Relaxed structures: amorphous Fe54Co28Hf18

A learned potential made each cell by melting and quenching, and DFT then relaxed it at 0 K.

A cell of the glass, with its volume free (28 Co, 54 Fe and 18 Hf atoms), relaxed in r2SCAN:
100
Lattice="10.9815 0 0 0 10.9815 0 0 0 10.9815" pbc="T T T"
Fe 9.807 7.859 0.037
Fe 5.104 3.453 0.129
Fe 3.589 5.595 0.311
Co 1.056 1.334 0.577
Co 8.105 6.482 0.804
Co 6.819 10.765 0.828
Fe 4.265 1.092 0.937
Hf 9.146 1.496 0.916
Co 4.826 9.627 0.884
Co 9.572 4.582 1.288
Hf 1.049 5.415 1.33
Co 2.239 10.135 1.362
Co 6.543 2.148 1.479
Co 7.181 4.373 1.476
Fe 0.542 8.449 1.7
Hf 5.613 7.066 1.843
Fe 2.953 7.876 1.756
Hf 8.844 9.494 1.859
Co 3.065 3.5 2.047
Fe 0.152 2.893 2.229
Co 5.152 4.389 2.346
Fe 0.22 10.828 2.306
Co 9.821 7.015 2.424
Fe 6.368 9.761 2.833
Co 3.38 5.753 2.977
Fe 7.551 0.828 3.117
Co 4.712 1.807 3.072
Fe 8.753 3.013 3.082
Fe 4.067 10.15 3.091
Hf 2.149 1.364 3.181
Co 8.027 5.511 3.205
Fe 10.354 4.94 3.521
Co 7.689 7.808 3.562
Co 1.91 9.52 3.727
Fe 6.523 3.147 3.822
Fe 9.752 0.775 3.86
Fe 1.679 4.241 3.91
Hf 1.133 7.021 3.982
Fe 10.499 9.154 3.971
Fe 3.752 7.762 4.144
Fe 3.978 3.487 4.615
Hf 5.76 5.747 4.641
Co 10.577 2.822 4.733
Co 5.829 8.656 4.721
Fe 9.399 6.915 4.864
Hf 5.666 0.491 5.052
Co 7.934 1.729 5.412
Hf 8.387 9.807 5.362
Fe 3.219 1.183 5.477
Hf 8.532 4.354 5.513
Fe 3.025 5.734 5.534
Fe 3.596 9.624 5.672
Hf 0.805 10.866 5.679
Fe 0.268 5.357 5.803
Fe 1.511 2.758 5.936
Fe 6.053 3.312 6.178
Co 2.114 7.868 6.329
Co 10.702 8.365 6.314
Fe 7.256 7.23 6.383
Co 4.586 7.449 6.414
Fe 9.943 1.564 6.685
Fe 5.915 9.501 6.962
Fe 3.823 2.754 7.136
Fe 4.874 5.209 7.204
Fe 9.4 6.49 7.323
Fe 2.163 4.569 7.363
Co 5.798 1.268 7.485
Fe 3.74 0.112 7.568
Fe 7.846 0.208 7.682
Fe 7.913 2.664 7.695
Fe 7.314 5.177 7.75
Fe 10.139 10.388 7.811
Hf 10.459 3.976 7.925
Fe 0.833 6.565 7.92
Co 8.016 8.824 8.067
Fe 1.423 9.53 8.059
Fe 3.702 8.734 8.172
Hf 1.47 1.729 8.467
Fe 5.913 7.425 8.499
Fe 5.843 3.501 8.648
Fe 3.393 6.429 8.608
Co 10.272 8.251 8.797
Fe 9.525 1.526 9.17
Fe 3.685 4.144 9.189
Co 8.148 6.745 9.313
Fe 5.698 9.952 9.294
Co 4.128 1.778 9.363
Fe 1.523 4.885 9.686
Hf 6.675 1.39 9.938
Fe 10.305 5.836 9.937
Fe 8.421 10.181 10.009
Hf 8.14 4.071 10.112
Co 5.787 5.614 10.109
Hf 3.056 10.538 10.077
Hf 1.663 7.685 10.259
Fe 4.415 7.85 10.436
Hf 0.03 10.32 10.447
Fe 10.892 3.277 10.578
Fe 6.952 8.372 10.747
Fe 2.512 2.948 10.919

A cell of the glass, with its volume free (28 Co, 54 Fe and 18 Hf atoms), relaxed in r2SCAN:
100
Lattice="11.0054 0 0 0 11.0054 0 0 0 11.0054" pbc="T T T"
Fe 10.064 4.586 0.121
Fe 0.174 7.087 0.253
Co 0.771 0.996 0.407
Hf 3.424 4.123 0.446
Fe 5.387 2.503 0.806
Fe 7.313 1.114 0.93
Co 1.321 5.334 0.921
Co 3.967 6.539 0.855
Fe 0.344 9.39 0.873
Fe 9.475 10.986 0.92
Fe 3.026 1.523 1.015
Hf 8.692 6.733 1.243
Hf 7.844 3.681 1.323
Hf 7.203 9.464 1.363
Fe 2.535 10.302 1.644
Fe 10.061 2.286 1.722
Fe 4.498 8.913 1.685
Fe 6.193 6.974 2.001
Fe 2.117 7.775 1.963
Fe 1.436 2.929 2.153
Co 5.187 4.92 2.548
Fe 0.188 0.353 2.652
Hf 5.132 0.438 2.783
Co 3.771 3.044 2.889
Hf 10.604 4.655 2.905
Fe 2.451 5.293 2.937
Co 8.448 0.938 2.991
Fe 10.971 7.312 2.964
Fe 9.575 9.454 3.01
Fe 6.168 2.879 3.212
Fe 4.114 7.072 3.235
Co 7.536 5.271 3.339
Fe 2.49 0.972 3.457
Fe 0.993 9.476 3.667
Co 7.934 7.869 3.752
Fe 5.672 8.838 3.808
Fe 3.324 9.473 3.834
Fe 10.784 2.136 4.073
Fe 8.464 3.213 4.215
Fe 7.399 10.269 4.285
Co 9.416 6.27 4.488
Fe 2.069 7.391 4.475
Fe 6.073 6.493 4.625
Hf 1.981 3.381 4.928
Co 3.949 5.312 4.87
Fe 6.775 1.463 5.003
Co 4.393 2.288 5.014
Co 0.761 5.672 5.083
Co 6.144 4.073 5.312
Hf 9.451 0.24 5.442
Fe 1.471 0.299 5.419
Co 10.161 3.99 5.648
Fe 4.246 7.917 5.616
Hf 10.675 8.25 5.717
Hf 4.58 10.756 5.868
Hf 6.975 8.525 6.338
Co 2.258 9.068 6.26
Fe 10.979 2.008 6.529
Hf 8.054 5.458 6.509
Fe 8.157 2.697 6.69
Fe 4.17 4.12 6.935
Co 5.365 6.218 6.889
Co 5.669 2.244 7.02
Fe 7.162 0.302 7.147
Hf 2.438 6.264 7.052
Fe 2.984 2.009 7.223
Co 10.633 5.941 7.214
Fe 0.993 3.978 7.283
Fe 0.326 10.612 7.434
Co 9.119 7.579 7.678
Co 2.647 10.78 7.821
Fe 9.045 9.773 7.91
Fe 9.356 1.159 8.143
Co 6.361 4.409 8.156
Co 4.838 0.515 8.324
Fe 9.791 3.736 8.411
Hf 4.096 8.573 8.39
Fe 0.744 1.664 8.81
Hf 0.71 8.313 8.841
Fe 2.647 4.043 8.871
Fe 6.425 9.679 8.868
Fe 4.518 5.726 9.115
Hf 7.081 7.037 9.143
Fe 4.742 3.048 9.229
Co 0.687 5.31 9.331
Hf 7.111 2.127 9.39
Co 9.629 6.305 9.484
Co 2.932 1.7 9.695
Co 8.041 4.615 9.846
Fe 10.532 10.693 9.753
Co 2.506 6.499 9.97
Fe 1.977 10.568 10.032
Co 8.066 10.817 9.96
Fe 9.6 2.095 10.425
Fe 9.271 8.691 10.396
Fe 0.921 3.219 10.599
Fe 5.373 7.989 10.723
Hf 4.809 10.854 10.736
Fe 5.959 5.143 10.938
Fe 2.796 8.598 10.872

A cell of the glass, with its volume free (28 Co, 54 Fe and 18 Hf atoms), relaxed in r2SCAN:
100
Lattice="10.9837 0 0 0 10.9837 0 0 0 10.9837" pbc="T T T"
Fe 4.67 1.625 0.129
Hf 10.856 3.033 0.215
Hf 2.234 1.035 0.365
Fe 2.499 3.972 0.593
Hf 8.105 4.091 0.561
Fe 10.491 5.796 0.642
Co 6.305 9.017 0.771
Fe 1.93 6.693 0.944
Co 4.088 8.039 0.895
Fe 2.125 9.374 0.967
Co 6.015 6.541 1.13
Hf 5.144 3.938 1.409
Hf 10.636 10.975 1.387
Fe 6.708 1.699 1.541
Fe 7.877 10.576 1.553
Fe 9.745 8.455 1.719
Hf 4.538 10.661 1.833
Fe 9.042 1.919 2.231
Fe 8.66 6.159 2.347
Co 7.523 8.158 2.531
Fe 10.011 4.21 2.612
Fe 3.666 5.901 2.574
Co 0.29 6.86 2.613
Fe 1.398 4.782 2.744
Co 0.372 2.116 2.818
Co 1.936 10.892 2.87
Fe 2.621 8.143 3.006
Fe 5.141 8.205 2.984
Hf 2.89 2.476 3.096
Fe 7.308 3.683 3.126
Fe 6.175 5.965 3.363
Co 0.384 9.246 3.354
Co 5.432 1.958 3.561
Fe 8.943 9.966 3.562
Fe 6.452 10.239 3.594
Fe 7.664 1.213 4.06
Fe 4.723 4.293 4.216
Fe 9.488 7.683 4.209
Co 3.962 0.217 4.263
Fe 10.163 0.812 4.503
Co 9.119 3.128 4.504
Fe 8.223 5.524 4.517
Fe 10.567 5.412 4.638
Co 6.96 7.938 4.768
Fe 2.379 4.913 4.988
Co 2.606 9.433 4.985
Co 1.616 0.676 5.104
Hf 4.223 6.956 5.22
Hf 1.053 7.461 5.311
Hf 0.544 3.038 5.463
Fe 6.606 3.308 5.526
Fe 5.123 9.499 5.524
Fe 10.62 9.653 5.529
Co 5.965 0.746 5.678
Hf 3.894 2.281 6.041
Co 6.516 5.8 6.123
Hf 7.963 10.156 6.153
Fe 8.405 1.959 6.449
Co 8.743 7.404 6.431
Co 4.431 4.583 6.564
Hf 8.922 4.576 6.841
Co 3.667 10.868 6.794
Fe 0.336 5.477 7.015
Fe 6.256 7.998 7.027
Fe 10.385 0.843 7.109
Fe 1.417 10.123 7.066
Co 2.528 6.3 7.154
Co 1.768 1.469 7.442
Fe 2.247 3.977 7.362
Co 3.669 8.637 7.582
Fe 6.216 1.578 7.81
Fe 6.573 4.037 7.991
Fe 1.183 7.949 7.98
Fe 10.1 9.51 7.994
Fe 5.68 10.159 8.021
Co 10.957 3.255 8.161
Hf 4.737 6.26 8.273
Fe 7.545 6.427 8.366
Co 9.985 7.05 8.394
Co 8.239 0.395 8.608
Fe 7.828 8.918 8.697
Fe 4.001 0.922 8.886
Fe 8.809 2.716 8.944
Hf 4.175 3.526 9.326
Co 1.918 10.324 9.341
Fe 1.783 2.571 9.414
Fe 10.84 0.697 9.499
Co 9.519 5.035 9.455
Hf 1.359 5.44 9.555
Fe 5.715 8.061 9.741
Fe 2.857 7.857 9.778
Fe 6.57 2.462 10.06
Fe 6.292 5.251 10.115
Fe 4.108 9.937 10.205
Fe 6.473 10.936 10.333
Hf 0.186 8.428 10.387
Co 8.972 9.881 10.512
Hf 8.238 7.244 10.829
Fe 8.647 1.29 10.87
Fe 3.96 5.893 10.87
